Relaxed structures from a DFT study of F on O's site in amorphous Ga-Zn oxide (Ga:Zn = 1:5)

They can include metastable forms and reference structures, such as a clean host or a free molecule. Learned potentials proposed many of the starting structures, and made any amorphous part.

A periodic cell (FGa12O77Zn60, charge +1), relaxed in r2SCAN:
150
Lattice="12.4306 0 0 0 12.4306 0 0 0 12.4306" pbc="T T T"
O 6.336 6.404 0.094
O 4.798 3.19 0.235
Zn 5.033 5.15 0.732
Ga 7.644 7.517 0.734
Zn 5.868 1.649 0.823
O 9.197 6.563 0.793
Zn 0.386 1.559 0.94
O 5.536 10.389 0.902
Zn 3.175 2.39 0.953
Ga 3.938 11.293 1.013
Zn 10.107 2.962 1.112
Zn 0.493 7.128 1.114
O 0.863 9.06 1.15
Zn 10.136 11.986 1.334
O 4.217 0.688 1.413
O 9.997 9.969 1.564
O 11.885 0.152 1.884
O 1.632 2.712 2.018
O 3.849 7.886 1.977
Zn 10.333 6.013 2.242
Zn 11.702 9.413 2.224
O 8.412 12.023 2.249
O 11.177 4.202 2.265
O 7.31 8.461 2.287
Zn 5.356 9.071 2.375
Zn 0.673 4.343 2.475
O 4.613 4.966 2.542
O 1.659 6.011 2.505
Zn 2.322 9.069 2.47
O 11.608 7.415 2.633
O 3.143 10.818 2.586
O 6.285 1.865 2.789
O 9.047 2.591 2.764
Zn 8.379 10.146 2.76
Ga 3.495 6.388 2.937
Ga 7.993 1.111 3.136
Zn 4.753 0.673 3.22
Zn 5.543 3.579 3.479
Ga 12.256 12.384 3.671
O 9.077 6.021 3.767
Zn 2.026 2.33 3.934
Zn 8.6 4.135 3.862
Zn 7.937 7.556 3.891
O 12.01 10.517 3.937
Zn 11.068 2.882 4.036
Zn 0.473 6.939 3.97
O 1.472 0.54 4.245
O 5.32 9.646 4.215
O 1.766 8.321 4.287
O 0.547 3.575 4.407
O 10.938 0.974 4.485
O 3.843 3.014 4.48
Zn 3.798 10.767 4.464
O 3.999 6.549 4.741
O 8.749 9.263 4.663
O 6.908 4.006 4.82
Zn 10.498 9.759 4.837
O 7.939 0.425 4.89
O 4.854 0.102 4.978
O 10.051 3.946 5.372
Zn 10.192 5.895 5.378
Zn 5.193 8.166 5.351
Zn 0.907 9.671 5.399
Zn 3.915 4.718 5.458
O 12.17 6.161 5.634
O 6.922 7.271 5.552
Zn 9.676 0.541 5.826
Ga 6.468 0.12 5.906
O 2.48 10.751 5.864
Zn 4.422 1.93 5.954
Ga 0.649 4.516 5.964
Zn 2.585 7.247 5.972
Zn 1.762 0.114 6.126
Zn 6.602 5.49 6.054
Zn 7.769 3.075 6.425
O 2.281 5.216 6.401
O 11.578 9.44 6.41
Zn 8.316 8.247 6.549
O 6.207 1.869 6.732
O 9.783 7.021 6.918
O 2.902 1.486 6.966
O 0.083 0.043 7.069
O 9.235 1.979 7.064
Zn 11.743 7.628 7.107
O 4.384 8.305 7.116
Zn 10.528 3.408 7.235
O 4.935 4.804 7.229
O 1.539 8.33 7.175
O 0.124 3.481 7.418
Zn 3.04 9.71 7.394
Zn 11.376 11.06 7.373
O 7.836 4.772 7.51
O 6.476 11.691 7.512
O 9.555 11.637 7.602
Zn 0.139 1.558 8.181
Zn 3.225 4.915 8.169
O 7.597 8.855 8.289
Zn 7.98 10.729 8.276
Zn 9.389 5.732 8.366
Zn 5.616 8.241 8.519
Zn 9.608 0.911 8.634
Zn 6.508 1.338 8.553
Zn 6.301 5.08 8.624
Ga 3.328 1.487 8.708
Zn 0.072 4.953 8.919
O 12.009 6.957 8.927
O 10.542 4.312 8.974
Zn 1.479 7.707 8.987
O 3.513 10.699 8.964
Zn 5.245 11.459 9.1
O 1.974 5.833 9.212
O 4.864 0.927 9.449
O 1.654 1.116 9.455
O 3.198 3.255 9.507
O 11.164 1.452 9.569
O 6.316 6.72 9.562
O 8.026 1.25 9.712
Zn 7.949 7.866 9.974
F 6.307 3.684 10.128
O 9.486 6.671 10.183
O 6.886 11.111 10.243
Ga 1.634 2.672 10.521
O 4.924 8.811 10.532
Ga 3.305 9.733 10.533
Zn 10.958 3.167 10.647
O 0.43 3.966 10.637
Ga 11.288 7.275 10.598
O 1.812 8.72 10.58
Zn 4.395 3.784 10.897
Zn 7.861 2.715 11.062
Zn 1.793 5.776 11.148
Zn 5.06 6.943 11.111
O 11.111 8.972 11.142
Zn 1.847 12.321 11.099
Ga 7.889 12.38 11.135
Zn 11.197 0.27 11.169
O 0.192 11.509 11.348
O 3.727 5.56 11.564
Zn 9.117 5.527 11.671
O 7.886 8.761 11.75
Zn 0.442 9.664 11.726
Zn 6.229 9.864 11.653
O 9.511 11.726 11.713
O 9.285 3.698 11.781
O 0.09 6.466 11.798
O 3.206 11.118 11.768
O 1.953 1.674 12.022
Zn 9.64 9.712 12.075
O 7.365 1.278 12.263
O 11.223 1.952 12.316

A periodic cell (FGa12O77Zn60, charge +1), relaxed in HSE06:
150
Lattice="12.4306 0 0 0 12.4306 0 0 0 12.4306" pbc="T T T"
O 6.335 6.401 0.102
O 4.784 3.192 0.243
Zn 5.017 5.155 0.738
Ga 7.638 7.515 0.737
Zn 5.87 1.665 0.82
O 9.178 6.55 0.796
Zn 0.382 1.548 0.944
O 5.533 10.385 0.9
Zn 3.171 2.355 0.952
Ga 3.943 11.287 1.006
Zn 10.107 2.977 1.104
Zn 0.492 7.141 1.107
O 0.859 9.068 1.144
Zn 10.129 11.98 1.34
O 4.232 0.674 1.407
O 9.996 9.969 1.562
O 11.881 0.145 1.893
O 1.631 2.704 2.017
O 3.843 7.882 1.982
Zn 10.33 6.021 2.24
Zn 11.704 9.42 2.226
O 11.178 4.208 2.259
O 7.307 8.456 2.284
O 8.411 12.027 2.261
Zn 5.351 9.07 2.377
Zn 0.677 4.335 2.469
O 1.659 6.008 2.499
Zn 2.322 9.072 2.463
O 4.618 4.981 2.552
O 11.608 7.419 2.622
O 3.155 10.818 2.581
O 6.295 1.869 2.784
O 9.046 2.595 2.761
Zn 8.383 10.141 2.761
Ga 3.49 6.391 2.941
Ga 8.001 1.117 3.136
Zn 4.796 0.65 3.204
Zn 5.538 3.58 3.484
Ga 12.252 12.381 3.675
O 9.081 6.026 3.765
Zn 2.018 2.331 3.934
Zn 8.604 4.141 3.863
Zn 7.941 7.562 3.892
O 12.003 10.518 3.943
Zn 11.073 2.887 4.035
Zn 0.473 6.94 3.953
O 5.312 9.634 4.217
O 1.46 0.544 4.252
O 1.757 8.322 4.286
O 0.55 3.584 4.405
O 10.943 0.977 4.485
O 3.844 3.019 4.487
Zn 3.799 10.762 4.464
O 3.986 6.548 4.742
O 8.759 9.266 4.659
O 6.912 4.01 4.816
O 7.938 0.432 4.889
Zn 10.507 9.752 4.864
O 4.875 0.095 4.967
O 10.055 3.95 5.37
Zn 10.197 5.895 5.372
Zn 5.193 8.157 5.357
Zn 0.912 9.67 5.407
Zn 3.903 4.722 5.467
O 6.925 7.269 5.55
O 12.173 6.164 5.625
Zn 9.673 0.56 5.821
Ga 6.476 0.125 5.908
Zn 4.419 1.906 5.936
O 2.483 10.753 5.866
Ga 0.642 4.52 5.96
Zn 2.574 7.247 5.97
Zn 1.756 0.111 6.13
Zn 6.609 5.488 6.053
Zn 7.76 3.079 6.431
O 2.269 5.216 6.404
O 11.585 9.446 6.429
Zn 8.312 8.239 6.551
O 6.205 1.866 6.728
O 9.783 7.018 6.912
O 2.912 1.479 6.97
O 0.082 0.035 7.081
O 9.235 1.986 7.063
Zn 11.738 7.625 7.105
O 4.394 8.312 7.12
Zn 10.53 3.411 7.232
O 4.931 4.82 7.232
O 1.547 8.337 7.179
O 0.123 3.483 7.407
Zn 3.049 9.712 7.391
Zn 11.382 11.053 7.417
O 7.833 4.777 7.513
O 6.481 11.707 7.518
O 9.561 11.634 7.615
Zn 0.142 1.551 8.186
Zn 3.209 4.903 8.165
O 7.605 8.861 8.289
Zn 7.976 10.736 8.285
Zn 9.393 5.736 8.368
Zn 6.506 1.316 8.545
Zn 5.621 8.245 8.525
Zn 9.602 0.916 8.628
Zn 6.299 5.082 8.623
Ga 3.328 1.497 8.707
Zn 0.07 4.948 8.921
O 12.004 6.959 8.925
O 10.546 4.316 8.966
Zn 1.47 7.702 8.984
O 3.524 10.684 8.971
Zn 5.24 11.468 9.111
O 1.968 5.832 9.211
O 4.859 0.934 9.442
O 1.662 1.122 9.454
O 3.196 3.253 9.518
O 11.16 1.453 9.565
O 6.32 6.723 9.561
O 8.025 1.246 9.71
Zn 7.951 7.867 9.976
F 6.306 3.7 10.137
O 9.489 6.671 10.186
O 6.883 11.119 10.254
Ga 1.635 2.665 10.524
O 4.922 8.808 10.54
Ga 3.308 9.726 10.536
Zn 10.965 3.162 10.645
O 0.438 3.958 10.637
Ga 11.288 7.278 10.593
O 1.815 8.723 10.571
Zn 4.396 3.788 10.906
Zn 7.861 2.711 11.056
Zn 1.79 5.774 11.139
Zn 5.072 6.94 11.116
O 11.106 8.971 11.13
Zn 1.848 12.315 11.095
Ga 7.891 12.384 11.134
Zn 11.195 0.273 11.167
O 0.192 11.509 11.328
O 3.728 5.561 11.562
Zn 9.112 5.527 11.671
Zn 0.44 9.665 11.711
Zn 6.231 9.858 11.653
O 9.507 11.73 11.71
O 9.287 3.698 11.766
O 0.086 6.471 11.792
O 7.887 8.756 11.754
O 3.205 11.109 11.769
O 1.948 1.666 12.018
Zn 9.642 9.714 12.074
O 7.355 1.279 12.251
O 11.224 1.948 12.321

A periodic cell (FGa12O77Zn60, charge -1), relaxed in r2SCAN:
150
Lattice="12.4306 0 0 0 12.4306 0 0 0 12.4306" pbc="T T T"
O 4.773 3.151 0.038
O 6.033 6.767 0.272
Zn 5.099 5.088 0.563
Ga 7.593 7.568 0.723
Zn 5.872 1.716 0.769
O 9.052 6.483 0.809
O 5.546 10.371 0.823
Zn 3.201 2.408 0.86
Zn 0.447 1.459 0.96
Ga 3.968 11.306 0.98
Zn 10.217 2.938 1.117
Zn 0.527 7.113 1.087
O 0.866 9.053 1.142
Zn 10.145 12.006 1.298
O 4.259 0.699 1.4
O 10.002 9.98 1.533
O 11.924 0.065 1.904
O 1.683 2.678 1.994
O 3.793 7.906 1.968
Zn 10.301 5.994 2.192
Zn 11.697 9.403 2.199
O 11.223 4.213 2.253
O 7.343 8.513 2.304
Zn 5.352 9.034 2.287
O 8.482 12.042 2.333
Zn 0.715 4.309 2.446
O 4.63 4.916 2.407
O 1.675 5.988 2.466
Zn 2.312 9.091 2.494
O 3.148 10.839 2.546
O 11.601 7.386 2.58
O 6.323 1.937 2.744
O 9.107 2.605 2.8
Ga 3.534 6.347 2.844
Zn 8.404 10.155 2.761
Zn 4.801 0.752 3.211
Ga 8.003 1.151 3.152
Zn 5.574 3.643 3.482
Ga 12.251 12.345 3.698
O 9.083 6.012 3.754
Zn 2.059 2.301 3.919
Zn 8.594 4.124 3.939
Zn 0.473 6.922 3.925
Zn 7.935 7.542 3.881
Zn 11.08 2.868 4.01
O 12.016 10.476 3.955
O 5.296 9.617 4.136
O 1.463 0.526 4.246
O 1.735 8.315 4.286
O 0.576 3.553 4.38
Zn 3.836 10.808 4.422
O 10.942 0.956 4.498
O 3.873 2.993 4.459
O 4.002 6.517 4.657
O 8.768 9.237 4.685
O 7.884 0.542 4.936
O 6.899 4.011 4.886
Zn 10.511 9.737 4.859
O 4.88 0.144 4.957
O 10.114 3.965 5.344
Zn 5.197 8.146 5.28
Zn 3.917 4.712 5.436
Zn 10.208 5.911 5.352
O 6.921 7.244 5.54
Zn 0.915 9.636 5.465
O 12.179 6.167 5.611
Zn 9.644 0.578 5.826
O 2.511 10.738 5.829
Ga 0.651 4.507 5.936
Zn 2.601 7.231 5.935
Ga 6.453 0.136 6.006
Zn 4.448 1.949 5.979
Zn 1.76 0.081 6.122
Zn 6.551 5.508 6.205
O 2.276 5.22 6.368
Zn 7.657 3.04 6.522
Zn 8.312 8.232 6.542
O 11.556 9.45 6.465
O 2.882 1.472 6.925
O 6.152 1.807 6.931
O 9.769 6.981 6.919
O 9.227 2.029 7.043
O 0.072 0.009 7.058
Zn 11.705 7.615 7.119
O 4.385 8.242 7.052
O 1.562 8.341 7.148
Zn 10.537 3.431 7.2
O 4.92 4.808 7.17
O 6.382 11.32 7.294
O 0.139 3.454 7.381
Zn 3.11 9.702 7.357
Zn 11.292 11.092 7.398
O 7.769 4.751 7.609
O 9.486 11.691 7.641
Zn 0.08 1.537 8.166
Zn 3.247 4.895 8.159
O 7.627 8.795 8.296
Zn 7.933 10.702 8.278
Zn 9.339 5.694 8.388
Zn 5.651 8.13 8.435
Zn 9.428 1.007 8.658
Ga 3.253 1.463 8.679
O 10.581 4.32 8.929
Zn 6.261 4.736 8.878
Zn 0.087 4.939 8.894
O 12.002 6.972 8.932
O 3.541 10.76 8.89
Zn 5.306 11.578 8.907
Zn 6.18 2.2 8.98
Zn 1.47 7.71 8.965
O 1.947 5.823 9.148
O 4.795 0.922 9.431
O 1.587 1.09 9.439
O 11.085 1.428 9.535
O 3.131 3.225 9.47
O 6.32 6.614 9.507
O 7.902 1.411 9.773
Zn 7.928 7.775 9.966
O 9.477 6.599 10.218
O 6.907 11.153 10.17
O 4.95 8.822 10.406
Ga 3.354 9.78 10.444
Ga 1.66 2.65 10.526
O 1.86 8.756 10.52
Zn 11.02 3.13 10.634
Zn 4.71 3.792 10.595
O 0.442 3.937 10.628
Ga 11.267 7.202 10.616
Zn 5.04 6.954 11.032
Ga 7.867 0.003 11.089
Zn 11.193 0.227 11.117
Zn 1.849 5.719 11.095
Zn 1.829 12.278 11.055
O 11.117 8.898 11.189
Zn 7.961 2.758 11.259
O 0.178 11.443 11.271
O 3.774 5.496 11.416
Zn 6.234 9.865 11.548
F 7.076 4.5 11.581
Zn 8.929 5.431 11.676
O 7.898 8.765 11.706
Zn 0.466 9.61 11.694
O 3.218 11.117 11.736
O 9.486 11.725 11.671
O 9.552 3.665 11.816
O 0.158 6.45 11.765
O 1.954 1.609 12.005
Zn 9.636 9.723 12.034
O 7.446 1.236 12.37
O 11.287 1.812 12.352

A periodic cell (FGa12O77Zn60, charge -1), relaxed in HSE06:
150
Lattice="12.4306 0 0 0 12.4306 0 0 0 12.4306" pbc="T T T"
O 4.77 3.159 0.059
O 6.041 6.749 0.272
Zn 5.051 5.105 0.584
Ga 7.589 7.56 0.727
Zn 5.879 1.726 0.771
O 9.041 6.474 0.806
O 5.543 10.368 0.824
Zn 3.202 2.372 0.862
Zn 0.447 1.449 0.963
Ga 3.972 11.301 0.975
Zn 10.222 2.951 1.112
Zn 0.521 7.124 1.081
O 0.859 9.06 1.135
Zn 10.135 11.997 1.307
O 4.274 0.686 1.395
O 9.998 9.979 1.532
O 11.916 0.062 1.911
O 1.683 2.671 1.994
O 3.789 7.901 1.973
Zn 10.296 6.001 2.189
Zn 11.696 9.409 2.203
O 11.225 4.217 2.252
O 7.338 8.504 2.301
Zn 5.346 9.035 2.292
O 8.475 12.042 2.341
Zn 0.718 4.301 2.444
O 4.621 4.932 2.43
O 1.669 5.987 2.462
Zn 2.31 9.095 2.482
O 3.159 10.838 2.541
O 11.598 7.39 2.571
O 6.333 1.937 2.744
O 9.108 2.604 2.8
Zn 8.404 10.147 2.763
Ga 3.519 6.356 2.859
Zn 4.838 0.733 3.199
Ga 8.012 1.153 3.156
Zn 5.568 3.639 3.484
Ga 12.245 12.341 3.7
O 9.086 6.016 3.752
Zn 2.05 2.302 3.919
Zn 8.601 4.128 3.937
Zn 0.469 6.926 3.911
Zn 7.937 7.545 3.884
Zn 11.082 2.87 4.014
O 12.006 10.477 3.959
O 5.288 9.605 4.141
O 1.45 0.529 4.25
O 1.727 8.316 4.281
O 0.577 3.561 4.381
Zn 3.836 10.802 4.424
O 10.944 0.955 4.499
O 3.872 2.997 4.466
O 3.986 6.521 4.665
O 8.776 9.24 4.678
O 4.896 0.135 4.949
O 7.885 0.54 4.935
O 6.904 4.011 4.876
Zn 10.518 9.731 4.885
O 10.117 3.967 5.344
Zn 10.21 5.908 5.347
Zn 5.197 8.138 5.29
Zn 3.901 4.716 5.444
O 6.922 7.24 5.539
Zn 0.921 9.633 5.47
O 12.18 6.169 5.603
Zn 9.642 0.588 5.824
O 2.511 10.742 5.831
Ga 0.643 4.511 5.932
Zn 2.591 7.233 5.941
Ga 6.459 0.136 6.005
Zn 4.443 1.926 5.964
Zn 1.752 0.081 6.123
Zn 6.556 5.499 6.197
O 2.263 5.22 6.372
Zn 7.654 3.042 6.521
Zn 8.304 8.223 6.543
O 11.562 9.452 6.481
O 2.888 1.466 6.928
O 6.152 1.804 6.918
O 9.767 6.979 6.912
O 9.229 2.032 7.042
O 0.071 0.005 7.069
Zn 11.695 7.612 7.118
O 4.392 8.254 7.06
Zn 10.537 3.432 7.201
O 4.914 4.82 7.164
O 1.569 8.351 7.152
O 6.39 11.336 7.303
O 0.135 3.457 7.372
Zn 3.113 9.708 7.356
Zn 11.306 11.083 7.44
O 7.774 4.75 7.604
O 9.499 11.685 7.651
Zn 0.086 1.532 8.172
Zn 3.236 4.883 8.156
O 7.636 8.804 8.296
Zn 7.934 10.712 8.287
Zn 9.343 5.697 8.389
Zn 5.654 8.151 8.447
Zn 9.435 1.007 8.652
Ga 3.254 1.473 8.678
O 10.586 4.325 8.924
Zn 6.26 4.755 8.865
Zn 0.087 4.936 8.896
O 11.998 6.974 8.93
O 3.551 10.748 8.9
Zn 5.306 11.581 8.915
Zn 6.184 2.18 8.966
Zn 1.462 7.708 8.962
O 1.944 5.826 9.146
O 4.787 0.924 9.427
O 1.596 1.095 9.439
O 11.086 1.433 9.534
O 3.128 3.224 9.475
O 6.321 6.629 9.504
O 7.911 1.401 9.77
Zn 7.931 7.779 9.967
O 9.481 6.603 10.217
O 6.908 11.158 10.183
O 4.946 8.819 10.42
Ga 3.355 9.775 10.45
Ga 1.663 2.644 10.528
O 1.86 8.762 10.511
Zn 11.029 3.132 10.636
Zn 4.702 3.782 10.616
O 0.454 3.933 10.629
Ga 11.266 7.209 10.609
Zn 5.054 6.945 11.035
Ga 7.871 0.007 11.089
Zn 11.193 0.234 11.121
Zn 1.841 5.717 11.086
Zn 1.833 12.275 11.05
Zn 7.972 2.756 11.248
O 11.111 8.904 11.17
O 0.18 11.448 11.252
O 3.768 5.498 11.423
F 7.095 4.507 11.504
Zn 6.236 9.859 11.553
Zn 8.929 5.429 11.672
O 7.897 8.758 11.713
Zn 0.462 9.615 11.678
O 3.216 11.109 11.739
O 9.485 11.729 11.67
O 9.558 3.663 11.812
O 0.149 6.457 11.76
O 1.954 1.604 12.001
Zn 9.636 9.723 12.034
O 7.44 1.242 12.356
O 11.293 1.814 12.357
